Relaxed point defects in Ba4Sn3O10 (Cmce)

Each is one defect in a periodic cell, named by the atoms that it adds and removes. Nearby atoms may have rearranged, and its site needn't be the most stable one. Unless it was free, the lattice is the bulk crystal's, which may come from another functional.

Te in place of one Sn atom (Ba24O60Sn17Te), loosely relaxed in HSE06:
102
Lattice="-8.9747 -6.7122 0 8.9747 -6.7122 0 0 0 13.8413" pbc="T T T"
Sn -2.961 -6.728 0.008
Sn 2.957 -6.743 0
O 1.642 -8.276 0.52
O -4.333 -8.216 0.527
O -1.63 -8.242 0.524
O 4.34 -8.221 0.53
O -1.343 -1.48 0.497
O 1.344 -1.544 0.528
Ba 0.009 -10.322 1.639
Ba -2.956 -3.562 1.64
Ba 2.969 -3.557 1.611
Ba -5.996 -6.277 1.938
Ba 6.013 -6.28 1.92
O -2.954 -6.311 2.014
Ba 0.001 -6.306 1.967
O 2.938 -6.317 2.004
O -0.015 -13.048 2.051
Sn -2.99 -8.532 2.148
Sn -0.009 -1.801 2.113
Sn 3 -8.526 2.161
O -3.017 -10.489 2.314
O -0.04 -3.776 2.261
O 3.069 -10.478 2.352
O -1.499 -8.255 3.466
O 1.487 -8.273 3.459
O -4.473 -8.242 3.476
O 4.482 -8.182 3.473
O -1.51 -1.565 3.452
O 1.483 -1.582 3.468
O -0.021 -10.483 4.694
O -3.039 -3.764 4.654
O 3.015 -3.774 4.655
Sn -5.984 -8.521 4.772
Sn -0.004 -8.516 4.774
Sn 5.978 -8.51 4.772
Ba 0 -13.023 4.914
O -5.989 -6.305 4.909
Ba -3.005 -6.289 4.949
O 0.002 -6.289 4.885
O 6.009 -6.28 4.921
Ba 2.998 -6.288 4.951
Ba -3.017 -10.268 5.273
Ba 3.019 -10.272 5.288
Ba -0.001 -3.534 5.282
O -4.645 -8.21 6.411
O -1.358 -8.18 6.391
O 1.348 -8.186 6.388
O 4.639 -8.196 6.398
O -1.633 -1.493 6.392
O 1.63 -1.497 6.397
Sn -5.995 -6.715 6.921
Sn -0.001 -6.675 6.898
Sn 5.995 -6.71 6.923
O 1.662 -11.9 7.416
O -1.358 -5.2 7.43
O 1.352 -5.193 7.431
O -1.647 -11.917 7.485
O -4.601 -5.265 7.468
O 4.608 -5.253 7.462
Ba -0.006 -9.866 8.286
Ba -2.991 -3.156 8.486
Ba 2.985 -3.163 8.48
Ba -2.99 -7.171 8.903
Ba 2.988 -7.159 8.907
O -6.057 -7.1 8.95
O 0.002 -7.098 8.91
O 6.016 -7.119 8.942
Ba 0.003 -0.459 8.894
Sn -5.965 -4.892 9.044
Sn -0.005 -4.892 9.054
Sn 5.946 -4.919 9.069
O -3.091 -9.685 9.193
O 3.092 -9.656 9.155
O -0.015 -2.942 9.204
O 1.353 -11.732 10.257
O -1.53 -5.195 10.347
O -1.475 -11.941 10.419
O 1.508 -5.18 10.36
O 4.53 -5.246 10.448
O -4.581 -5.224 10.465
O -0.313 -9.58 11.152
Te -0.048 -11.413 11.569
O -3.054 -2.972 11.61
O 3.044 -2.97 11.613
Sn -2.993 -4.936 11.693
Sn 2.981 -4.936 11.703
O 2.958 -7.168 11.835
O -2.994 -7.143 11.834
Ba -0.013 -7.098 11.812
O 0.055 -0.483 11.827
Ba -6.027 -7.152 11.939
Ba 6.023 -7.164 11.95
Ba -3.126 -9.872 12.314
Ba 0.005 -3.144 12.33
Ba 3.14 -9.931 12.405
O -1.604 -5.255 13.287
O 1.608 -5.252 13.303
O 4.309 -5.252 13.339
O -4.295 -5.225 13.351
O -1.452 -11.963 13.469
O 1.585 -12.048 13.624
Sn 0.043 -13.361 13.808

Sb in place of one Sn atom (Ba24O60SbSn17, charge -1), loosely relaxed in r2SCAN:
102
Lattice="-8.9747 -6.7122 0 8.9747 -6.7122 0 0 0 13.8413" pbc="T T T"
O -1.618 -8.275 0.502
O 1.643 -8.298 0.503
O -4.331 -8.233 0.52
O 4.354 -8.237 0.512
O 1.369 -1.563 0.507
O -1.336 -1.528 0.488
Ba 0.011 -10.361 1.594
Ba -2.937 -3.568 1.624
Ba 2.981 -3.563 1.59
Ba -5.983 -6.311 1.943
Ba 0.009 -6.322 1.946
Ba 6.03 -6.299 1.91
O -2.925 -6.327 2.014
O 2.939 -6.335 2.006
O 0.018 -13.081 2.062
Sn -2.978 -8.552 2.146
Sn 0.011 -1.81 2.091
Sn 3.01 -8.548 2.152
O -0.017 -3.799 2.24
O -3.022 -10.511 2.344
O 3.077 -10.507 2.345
O -1.479 -8.275 3.459
O 1.505 -8.291 3.458
O -4.442 -8.233 3.492
O 4.483 -8.202 3.479
O -1.492 -1.604 3.451
O 1.5 -1.631 3.471
O -3.055 -3.778 4.657
O 3.083 -3.785 4.673
O -0.001 -10.5 4.754
Sn -5.961 -8.524 4.777
Sn 0.012 -8.526 4.768
Sn 5.989 -8.516 4.773
O 0.016 -6.279 4.844
Ba 0.014 -13.044 4.923
O -5.992 -6.303 4.91
Ba 3.026 -6.292 4.949
O 6.029 -6.287 4.915
Ba -2.996 -6.292 4.952
Ba -3.012 -10.277 5.289
Ba 3.039 -10.274 5.305
Ba 0.012 -3.516 5.274
O -4.615 -8.197 6.423
O -1.346 -8.166 6.391
O 1.376 -8.164 6.38
O 4.641 -8.197 6.405
O -1.616 -1.505 6.391
O 1.643 -1.511 6.397
Sn -5.996 -6.717 6.933
Sn 6.016 -6.714 6.931
Sn 0.019 -6.639 6.863
O 1.657 -11.895 7.418
O 4.617 -5.263 7.448
O -1.359 -5.167 7.378
O 1.369 -5.136 7.377
O -1.628 -11.903 7.477
O -4.594 -5.263 7.459
Ba 0.02 -9.853 8.232
Ba 3.013 -3.151 8.473
Ba -2.988 -3.146 8.49
Ba -2.964 -7.157 8.889
Ba 2.996 -7.128 8.887
O 0.038 -7.032 8.872
O -6.048 -7.098 8.965
O 6.04 -7.124 8.952
Sn 0.002 -4.847 9.02
Ba 0.007 -0.381 9.03
O -3.209 -9.66 9.138
O 3.139 -9.625 9.096
Sn -5.966 -4.873 9.061
Sn 5.967 -4.903 9.081
O -0.043 -2.893 9.179
O 1.437 -11.709 10.343
O -1.521 -5.172 10.323
O 1.516 -5.116 10.34
O 4.508 -5.253 10.425
O -4.536 -5.201 10.441
O -1.525 -11.874 10.465
O -0.37 -9.352 10.796
Sb -0.044 -11.116 11.571
O -3.041 -2.957 11.635
O 3.088 -2.951 11.638
Sn -2.974 -4.927 11.692
Sn 2.985 -4.922 11.7
O 2.941 -7.158 11.814
O -2.986 -7.135 11.813
Ba 0.002 -7.064 11.774
O 0.051 -0.555 11.811
Ba -6.052 -7.112 11.916
Ba 6.064 -7.129 11.948
Ba -3.123 -9.864 12.257
Ba 0.004 -3.152 12.342
Ba 3.132 -9.95 12.394
O -1.589 -5.263 13.3
O 4.325 -5.257 13.341
O 1.62 -5.239 13.322
O -4.291 -5.229 13.361
O -1.518 -12.043 13.601
O 1.63 -12.094 13.662
Sn 0.041 -13.358 13.758
Sn 2.966 -6.753 13.832
Sn -2.954 -6.745 13.839

Sb in place of one Sn atom (Ba24O60SbSn17, charge +1), loosely relaxed in r2SCAN:
102
Lattice="-8.9747 -6.7122 0 8.9747 -6.7122 0 0 0 13.8413" pbc="T T T"
Sn 0.001 -13.42 0.012
Sn -2.986 -6.71 0.003
Sn 2.987 -6.71 0.003
O -4.353 -8.209 0.513
O -1.629 -8.209 0.511
O 1.63 -8.208 0.511
O 4.353 -8.209 0.514
O -1.361 -1.472 0.501
O 1.36 -1.473 0.5
Ba 0 -10.235 1.624
Ba -2.989 -3.553 1.594
Ba 2.99 -3.553 1.595
O 0 -12.976 2.002
Ba -5.959 -6.306 1.993
O -2.992 -6.3 2.025
Ba 0 -6.294 1.969
O 2.993 -6.3 2.025
Ba 5.958 -6.305 1.995
Sn -2.992 -8.534 2.139
Sn 2.992 -8.533 2.14
Sn 0.001 -1.816 2.142
O -2.98 -10.503 2.244
O 2.981 -10.503 2.244
O 0 -3.779 2.242
O -4.484 -8.267 3.467
O -1.491 -8.262 3.454
O 1.492 -8.262 3.454
O 4.484 -8.268 3.468
O -1.496 -1.523 3.451
O 1.497 -1.523 3.451
O 0 -10.493 4.672
O -2.97 -3.784 4.656
O 2.97 -3.784 4.657
Sn -5.989 -8.53 4.784
Sn 0 -8.523 4.782
Sn 5.99 -8.53 4.784
Ba 0.001 -13.003 4.945
O -5.976 -6.298 4.898
O 0 -6.3 4.899
O 5.977 -6.299 4.899
Ba -2.983 -6.298 4.955
Ba 2.984 -6.297 4.955
Ba -2.996 -10.259 5.322
Ba 2.996 -10.259 5.322
Ba 0.001 -3.557 5.332
O -4.628 -8.211 6.415
O -1.361 -8.209 6.409
O 1.362 -8.209 6.409
O 4.63 -8.212 6.416
O -1.624 -1.487 6.412
O 1.625 -1.486 6.411
Sn -5.978 -6.704 6.921
Sn 0 -6.707 6.922
Sn 5.98 -6.705 6.921
O -1.633 -11.917 7.439
O 1.634 -11.916 7.439
O -4.624 -5.205 7.449
O -1.36 -5.211 7.442
O 1.361 -5.211 7.442
O 4.625 -5.206 7.449
Ba 0.001 -9.873 8.42
Ba -2.983 -3.163 8.496
Ba 2.984 -3.161 8.495
Ba 0.001 -0.443 8.808
Ba -2.986 -7.132 8.887
O 0 -7.128 8.945
Ba 2.986 -7.133 8.888
O -6.002 -7.103 8.952
O 6.004 -7.104 8.953
Sn -5.992 -4.889 9.067
Sn 0.001 -4.899 9.069
Sn 5.992 -4.89 9.067
O -2.946 -9.642 9.224
O 2.944 -9.642 9.229
O 0.001 -2.931 9.207
O -1.431 -11.888 10.382
O 1.432 -11.894 10.381
O -4.518 -5.171 10.405
O -1.495 -5.182 10.388
O 1.496 -5.183 10.388
O 4.519 -5.171 10.405
O 0.004 -9.742 11.615
O -3.001 -2.931 11.579
O 3.001 -2.931 11.578
Sb 0.002 -11.648 11.678
Sn -2.994 -4.9 11.699
Sn 2.995 -4.9 11.699
O -2.997 -7.129 11.819
O 2.998 -7.128 11.82
O -0.002 -0.335 11.803
Ba 0.001 -7.156 11.866
Ba -5.954 -7.144 11.872
Ba 5.954 -7.144 11.87
Ba -3.031 -9.86 12.273
Ba 3.032 -9.86 12.271
Ba 0 -3.178 12.256
O -1.323 -11.899 13.225
O 1.326 -11.901 13.225
O -4.351 -5.216 13.332
O -1.623 -5.22 13.316
O 1.624 -5.219 13.317
O 4.352 -5.215 13.332

Sb in place of one Sn atom (Ba48O120SbSn35, atomic moments summing to 0.9 μB), loosely relaxed in r2SCAN:
204
Lattice="5.9831 -13.4245 0 5.9831 0 -13.8413 14.9578 6.7122 0" pbc="T T T"
Sn 17.955 -0.002 -13.839
O 10.334 -8.215 -13.324
O 13.598 -8.218 -13.327
O 16.319 -8.226 -13.328
O 19.581 -8.222 -13.328
O 22.302 -8.215 -13.326
O 7.342 -1.498 -13.324
O 10.604 -1.508 -13.321
O 13.327 -1.509 -13.322
O 16.59 -1.499 -13.328
O 19.311 -1.505 -13.325
O 22.57 -1.503 -13.325
O 19.578 5.21 -13.322
Ba 14.956 -3.554 -12.25
Ba 11.961 -10.268 -12.243
Ba 17.949 -10.286 -12.201
Ba 8.976 -3.553 -12.246
Ba 20.938 -3.557 -12.25
Ba 17.954 3.156 -12.239
Ba 11.964 -6.297 -11.874
Ba 17.949 -6.3 -11.872
Ba 23.933 -6.297 -11.872
Ba 8.982 0.414 -11.874
Ba 14.949 0.416 -11.874
Ba 20.941 0.415 -11.873
O 11.962 -13.013 -11.819
O 8.974 -6.303 -11.819
O 14.962 -6.307 -11.821
O 20.938 -6.303 -11.821
O 11.964 0.396 -11.814
O 17.953 0.41 -11.819
Sn 8.973 -8.533 -11.7
Sn 14.958 -8.535 -11.698
Sn 20.941 -8.532 -11.698
Sn 5.981 -1.821 -11.697
Sn 11.966 -1.816 -11.705
Sn 17.949 -1.823 -11.7
O 11.965 -3.787 -11.563
O 17.953 -3.791 -11.568
O 23.934 -3.789 -11.562
O 20.937 2.924 -11.564
O 14.946 -10.501 -11.54
O 14.966 2.927 -11.545
O 10.469 -8.253 -10.38
O 16.454 -8.254 -10.378
O 19.444 -8.251 -10.379
O 13.459 -8.247 -10.382
O 7.474 -1.541 -10.377
O 10.472 -1.546 -10.375
O 13.458 -1.546 -10.375
O 16.456 -1.543 -10.38
O 19.445 -1.542 -10.382
O 22.436 -1.54 -10.381
O 16.454 5.18 -10.379
O 19.444 5.175 -10.379
O 11.968 -10.495 -9.182
O 8.968 -3.787 -9.192
O 14.964 -3.788 -9.194
O 20.945 -3.787 -9.194
O 11.964 2.924 -9.199
O 17.947 2.928 -9.195
Sn 11.966 -8.526 -9.062
Sn 17.95 -8.532 -9.058
Sn 8.973 -1.819 -9.06
Sn 14.958 -1.82 -9.062
Sn 20.94 -1.819 -9.062
Sn 17.949 4.896 -9.06
Ba 8.972 -6.297 -8.889
O 11.964 -6.296 -8.947
Ba 14.959 -6.297 -8.889
O 17.949 -6.302 -8.941
Ba 20.943 -6.296 -8.885
O 23.933 -6.299 -8.94
Ba 5.984 0.416 -8.892
O 8.973 0.411 -8.938
Ba 11.964 0.41 -8.885
O 14.955 0.411 -8.939
Ba 17.949 0.415 -8.891
O 20.939 0.411 -8.942
Ba 8.975 -10.267 -8.519
Ba 14.957 -10.268 -8.518
Ba 5.981 -3.555 -8.509
Ba 11.964 -3.551 -8.523
Ba 17.949 -3.556 -8.513
Ba 14.959 3.156 -8.511
O 7.343 -8.214 -7.438
O 10.605 -8.204 -7.436
O 13.328 -8.203 -7.437
O 16.589 -8.214 -7.436
O 19.311 -8.214 -7.435
O 4.357 -1.499 -7.436
O 7.61 -1.5 -7.434
O 10.334 -1.503 -7.431
O 13.595 -1.502 -7.434
O 16.318 -1.501 -7.436
O 19.579 -1.501 -7.437
O 16.591 5.213 -7.432
Sn 11.965 -6.699 -6.927
Sn 17.949 -6.714 -6.92
Sn 2.998 -0.002 -6.919
Sn 8.972 -0.004 -6.918
Sn 14.955 -0.002 -6.919
Sn 20.94 -0.003 -6.921
O 10.336 -11.92 -6.406
O 7.345 -5.219 -6.405
O 10.604 -5.203 -6.409
O 13.327 -5.203 -6.41
O 16.587 -5.217 -6.404
O 19.309 -5.215 -6.405
O 22.567 -5.221 -6.406
O 7.615 1.502 -6.407
O 10.341 1.492 -6.406
O 13.596 1.498 -6.403
O 16.318 1.497 -6.405
O 19.579 1.495 -6.404
Ba 11.968 -9.862 -5.401
Ba 8.973 -3.161 -5.333
Ba 14.957 -3.159 -5.332
Ba 20.936 -3.157 -5.334
Ba 11.971 3.556 -5.332
Ba 17.952 3.55 -5.331
Ba 8.981 -7.128 -4.953
Ba 14.952 -7.127 -4.953
Ba 20.941 -7.134 -4.952
Ba 11.966 -0.418 -4.953
Ba 17.948 -0.421 -4.954
O 5.984 -7.129 -4.899
O 11.968 -7.114 -4.908
O 17.95 -7.127 -4.899
O 3.004 -0.41 -4.895
Ba 5.984 -0.427 -4.944
O 8.964 -0.41 -4.894
O 14.957 -0.414 -4.899
Sn 8.963 -11.601 -4.786
Sn 5.983 -4.901 -4.779
Sn 11.966 -4.888 -4.784
Sn 17.949 -4.896 -4.78
Sn 8.986 1.824 -4.786
Sn 14.959 1.816 -4.78
O 8.945 -9.635 -4.654
O 14.986 -9.634 -4.654
O 5.985 -2.933 -4.659
O 11.963 -2.922 -4.642
O 17.949 -2.929 -4.644
O 14.958 3.784 -4.645
O 7.483 -11.893 -3.451
O 10.483 -11.858 -3.462
O 4.487 -5.177 -3.46
O 7.481 -5.176 -3.46
O 10.473 -5.174 -3.46
O 13.461 -5.171 -3.461
O 16.455 -5.178 -3.46
O 19.445 -5.177 -3.462
O 10.467 1.534 -3.452
O 13.463 1.536 -3.461
O 16.455 1.533 -3.462
O 7.467 1.566 -3.462
O 11.967 -9.584 -2.415
O 5.989 -9.644 -2.265
O 2.98 -2.931 -2.272
O 8.984 -2.928 -2.271
O 14.961 -2.927 -2.273
O 11.96 3.782 -2.267
Sb 5.983 1.903 -2.155
Sn 8.975 -4.896 -2.139
Sn 14.96 -4.894 -2.141
Sn 20.935 -4.902 -2.139
Sn 11.972 1.812 -2.14
Sn 17.948 1.813 -2.14
Ba 5.979 -7.13 -1.97
O 8.976 -7.127 -2.022
Ba 11.968 -7.091 -1.976
O 14.958 -7.125 -2.022
Ba 17.953 -7.128 -1.968
O 5.982 -0.499 -2.013
Ba 2.997 -0.423 -1.959
Ba 8.97 -0.421 -1.959
O 11.968 -0.415 -2.02
Ba 14.957 -0.419 -1.968
O 17.948 -0.417 -2.021
O 14.954 6.295 -2.02
Ba 8.918 -9.866 -1.574
Ba 5.982 -3.176 -1.577
Ba 11.966 -3.152 -1.593
Ba 17.949 -3.16 -1.586
Ba 9.033 3.56 -1.573
Ba 14.959 3.552 -1.585
O 7.334 -11.926 -0.511
O 4.351 -5.219 -0.513
O 7.618 -5.221 -0.512
O 10.34 -5.218 -0.517
O 13.595 -5.214 -0.518
O 16.318 -5.216 -0.514
O 19.571 -5.218 -0.516
O 10.615 1.5 -0.512
O 13.335 1.495 -0.515
O 16.587 1.495 -0.516
O 4.564 1.476 -0.426
O 7.402 1.476 -0.425
Sn 8.98 -6.719 -0.001
Sn 14.955 -6.715 0
Sn 5.983 0.001 -0.014
Sn 17.948 -0.003 0.001
Sn 14.952 6.71 0.001

Sb in place of one Sn atom (Ba24O60SbSn17, charge +1), relaxed in HSE06:
102
Lattice="-8.9747 -6.7122 0 8.9747 -6.7122 0 0 0 13.8413" pbc="T T T"
Sn 0 -13.416 0.014
Sn -2.984 -6.711 0.004
Sn 2.985 -6.711 0.005
O -4.343 -8.205 0.529
O -1.633 -8.202 0.527
O 1.634 -8.202 0.527
O 4.343 -8.204 0.529
O -1.355 -1.458 0.516
O 1.355 -1.459 0.515
Ba 0 -10.223 1.635
Ba -2.99 -3.55 1.598
Ba 2.991 -3.55 1.598
O 0.001 -12.963 1.993
Ba -5.953 -6.292 2.004
O -2.993 -6.293 2.016
Ba 0 -6.277 1.974
O 2.994 -6.292 2.016
Ba 5.953 -6.292 2.005
Sn -2.991 -8.523 2.145
Sn 2.992 -8.523 2.145
Sn 0 -1.796 2.147
O -2.98 -10.487 2.264
O 2.981 -10.486 2.264
O 0 -3.753 2.255
O -4.484 -8.253 3.468
O 4.484 -8.253 3.469
O -1.494 -8.241 3.457
O 1.495 -8.241 3.457
O -1.498 -1.501 3.451
O 1.499 -1.501 3.451
O -2.967 -3.766 4.644
O 2.967 -3.766 4.645
O 0 -10.47 4.661
Sn -5.989 -8.518 4.78
Sn 0 -8.508 4.777
Sn 5.99 -8.518 4.78
Ba 0 -12.986 4.939
O -5.975 -6.289 4.909
Ba -2.985 -6.285 4.949
O 0.001 -6.292 4.909
Ba 2.986 -6.284 4.95
O 5.976 -6.289 4.91
Ba -2.995 -10.252 5.322
Ba 2.996 -10.252 5.321
Ba 0.001 -3.553 5.332
O -4.638 -8.206 6.403
O -1.354 -8.198 6.395
O 1.355 -8.198 6.395
O 4.639 -8.206 6.403
O -1.629 -1.479 6.396
O 1.63 -1.478 6.396
Sn -5.98 -6.704 6.92
Sn 0 -6.706 6.923
Sn 5.981 -6.705 6.921
O -1.636 -11.926 7.452
O 1.637 -11.926 7.452
O -4.633 -5.213 7.46
O -1.353 -5.219 7.454
O 1.354 -5.22 7.455
O 4.633 -5.214 7.46
Ba 0 -9.878 8.414
Ba -2.981 -3.171 8.493
Ba 2.983 -3.171 8.493
Ba 0.001 -0.462 8.817
O -6.002 -7.115 8.94
Ba -2.985 -7.148 8.892
O 0 -7.136 8.935
Ba 2.986 -7.148 8.892
O 6.004 -7.115 8.941
Sn -5.992 -4.904 9.068
Sn 0.001 -4.914 9.074
Sn 5.993 -4.904 9.068
O -2.946 -9.662 9.228
O 2.944 -9.662 9.23
O 0.001 -2.954 9.218
O -1.43 -11.905 10.381
O 1.43 -11.91 10.38
O -4.522 -5.19 10.404
O -1.501 -5.203 10.384
O 1.501 -5.204 10.384
O 4.523 -5.19 10.404
O 0.003 -9.76 11.6
O -3.001 -2.951 11.564
O 3.001 -2.951 11.563
Sb 0.001 -11.662 11.672
Sn -2.996 -4.914 11.693
Sn 2.997 -4.914 11.693
O -2.997 -7.139 11.831
O 2.999 -7.139 11.832
O -0.001 -0.338 11.814
Ba -5.952 -7.158 11.866
Ba 0.001 -7.162 11.864
Ba 5.953 -7.158 11.867
Ba -3.036 -9.868 12.267
Ba 3.037 -9.867 12.266
Ba 0 -3.189 12.253
O -1.312 -11.901 13.212
O 1.314 -11.903 13.211
O -4.342 -5.224 13.32
O -1.63 -5.226 13.302
O 1.631 -5.226 13.302
O 4.343 -5.224 13.32

Sb in place of one Sn atom (Ba24O60SbSn17, atomic moments summing to 0.9 μB), relaxed in HSE06:
102
Lattice="-8.9747 -6.7122 0 8.9747 -6.7122 0 0 0 13.8413" pbc="T T T"
Sn -2.98 -6.72 0.001
Sn 2.981 -6.72 0.002
O -4.339 -8.21 0.526
O -1.634 -8.222 0.523
O 1.635 -8.222 0.524
O 4.34 -8.21 0.526
O -1.352 -1.504 0.529
O 1.352 -1.504 0.528
Ba 0 -10.288 1.636
Ba -2.98 -3.548 1.596
Ba 2.981 -3.548 1.596
O 0.001 -13.026 2.022
Ba -5.995 -6.281 1.951
O -2.979 -6.298 2.01
Ba 0 -6.294 1.969
O 2.98 -6.297 2.011
Ba 5.995 -6.282 1.951
Sn -2.99 -8.524 2.145
Sn 2.991 -8.524 2.145
Sn 0 -1.806 2.137
O -2.998 -10.483 2.304
O 2.999 -10.483 2.304
O 0.001 -3.773 2.286
O -4.485 -8.235 3.46
O -1.496 -8.24 3.462
O 1.497 -8.24 3.462
O 4.486 -8.235 3.461
O -1.497 -1.535 3.461
O 1.498 -1.536 3.46
O 0 -10.479 4.647
O -2.998 -3.771 4.643
O 2.999 -3.771 4.644
Sn -5.982 -8.519 4.773
Sn 0.001 -8.516 4.774
Sn 5.983 -8.519 4.773
Ba 0 -13.005 4.937
O -5.986 -6.291 4.91
Ba -3 -6.285 4.946
O 0.001 -6.292 4.899
Ba 3.001 -6.285 4.947
O 5.986 -6.291 4.91
Ba -2.999 -10.263 5.313
Ba 3 -10.263 5.312
Ba 0.001 -3.542 5.315
O -4.634 -8.203 6.393
O -1.352 -8.194 6.391
O 1.354 -8.194 6.391
O 4.635 -8.204 6.394
O -1.634 -1.49 6.39
O 1.636 -1.489 6.39
Sn -5.987 -6.711 6.92
Sn 0.001 -6.697 6.912
Sn 5.988 -6.711 6.92
O -1.355 -5.211 7.44
O 1.356 -5.211 7.44
O -1.638 -11.925 7.451
O 1.639 -11.926 7.451
O -4.625 -5.226 7.45
O 4.626 -5.227 7.451
Ba 0.001 -9.859 8.432
Ba -2.986 -3.163 8.493
Ba 2.989 -3.162 8.493
O -5.997 -7.129 8.934
Ba -2.992 -7.141 8.891
O 0 -7.111 8.926
Ba 2.993 -7.141 8.89
O 5.999 -7.128 8.935
Ba 0.001 -0.44 8.896
Sn -5.973 -4.901 9.058
Sn 0.001 -4.897 9.058
Sn 5.974 -4.9 9.058
O -3.015 -9.654 9.198
O 3.014 -9.654 9.199
O 0.001 -2.941 9.195
O -1.476 -11.884 10.376
O 1.479 -11.889 10.377
O -4.505 -5.198 10.398
O -1.503 -5.178 10.371
O 1.504 -5.179 10.371
O 4.507 -5.198 10.399
O 0.008 -9.603 11.37
O -3.025 -2.948 11.573
O 3.027 -2.948 11.573
Sb 0.002 -11.532 11.663
Sn -2.991 -4.911 11.696
Sn 2.992 -4.911 11.695
O -2.986 -7.137 11.828
Ba 0 -7.102 11.85
O 2.988 -7.137 11.829
O 0 -0.489 11.831
Ba -5.999 -7.145 11.886
Ba 6.001 -7.144 11.886
Ba -3.066 -9.872 12.277
Ba 3.066 -9.871 12.276
Ba 0.001 -3.164 12.28
O -4.331 -5.229 13.318
O -1.629 -5.229 13.306
O 1.63 -5.23 13.306
O 4.331 -5.228 13.319
O -1.424 -11.963 13.412
O 1.424 -11.963 13.41
Sn 0 -13.416 13.824

Sb in place of one Sn atom (Ba24O60SbSn17, charge -1), loosely relaxed in HSE06:
102
Lattice="-8.9747 -6.7122 0 8.9747 -6.7122 0 0 0 13.8413" pbc="T T T"
Sn -2.953 -6.74 -0.001
O -1.624 -8.264 0.509
O 1.65 -8.289 0.514
O -4.322 -8.224 0.534
O 4.347 -8.229 0.528
O 1.361 -1.563 0.521
O -1.327 -1.527 0.503
Ba 0.011 -10.361 1.562
Ba -2.932 -3.561 1.633
Ba 2.973 -3.558 1.592
Ba -5.998 -6.286 1.927
Ba 6.045 -6.281 1.899
O -2.922 -6.315 2.002
Ba 0.013 -6.309 1.951
O 2.941 -6.322 1.993
O 0.017 -13.072 2.054
Sn -2.974 -8.536 2.148
Sn 0.011 -1.798 2.098
Sn 3.009 -8.531 2.157
O -3.019 -10.489 2.344
O 3.078 -10.482 2.344
O -0.016 -3.781 2.262
O -1.476 -8.258 3.454
O 1.504 -8.27 3.456
O -4.444 -8.209 3.482
O 4.486 -8.178 3.472
O -1.491 -1.582 3.454
O 1.505 -1.605 3.468
O -3.052 -3.761 4.64
O 0.003 -10.475 4.738
O 3.083 -3.765 4.65
Sn -5.958 -8.512 4.769
Sn 0.012 -8.507 4.764
Sn 5.988 -8.505 4.766
Ba 0.016 -13.028 4.92
O -5.987 -6.294 4.917
Ba -2.997 -6.28 4.947
O 0.015 -6.265 4.855
Ba 3.029 -6.278 4.941
O 6.03 -6.277 4.924
Ba -3.011 -10.274 5.272
Ba 3.04 -10.272 5.291
Ba 0.014 -3.507 5.272
O -4.623 -8.195 6.408
O 4.652 -8.194 6.391
O -1.341 -8.147 6.376
O 1.371 -8.142 6.365
O -1.623 -1.5 6.376
O 1.653 -1.506 6.381
Sn -5.994 -6.718 6.932
Sn 6.02 -6.716 6.931
Sn 0.017 -6.629 6.867
O 1.662 -11.909 7.431
O -1.353 -5.165 7.399
O 1.361 -5.135 7.398
O -1.637 -11.911 7.492
O -4.599 -5.273 7.472
O 4.624 -5.274 7.461
Ba 0.023 -9.847 8.202
Ba -2.989 -3.151 8.498
Ba 3.016 -3.157 8.481
Ba -2.964 -7.18 8.904
Ba 2.995 -7.151 8.901
O 6.041 -7.134 8.943
O 0.034 -7.032 8.867
O -6.051 -7.107 8.958
Sn 0 -4.86 9.034
Ba 0.005 -0.406 9.04
O 3.138 -9.648 9.098
Sn -5.968 -4.886 9.06
Sn 5.965 -4.918 9.087
O -3.212 -9.685 9.16
O -0.042 -2.916 9.203
O 1.423 -11.72 10.339
O -1.523 -5.195 10.332
O 4.506 -5.278 10.425
O -4.549 -5.218 10.449
O 1.509 -5.143 10.354
O -1.52 -11.895 10.47
O -0.36 -9.38 10.785
Sb -0.046 -11.13 11.542
O -3.041 -2.975 11.629
O 3.088 -2.973 11.63
Sn -2.978 -4.938 11.689
Sn 2.984 -4.939 11.697
O 2.937 -7.174 11.828
O -2.991 -7.147 11.828
Ba -0.003 -7.08 11.766
O 0.058 -0.582 11.827
Ba -6.063 -7.13 11.926
Ba 6.075 -7.141 11.955
Ba -3.151 -9.873 12.274
Ba 3.156 -9.958 12.424
Ba 0.004 -3.154 12.354
O -1.594 -5.269 13.285
O 4.315 -5.263 13.327
O -4.282 -5.232 13.349
O 1.623 -5.25 13.308
O -1.514 -12.054 13.595
O 1.629 -12.103 13.65
Sn 0.041 -13.356 13.754
Sn 2.966 -6.753 13.831
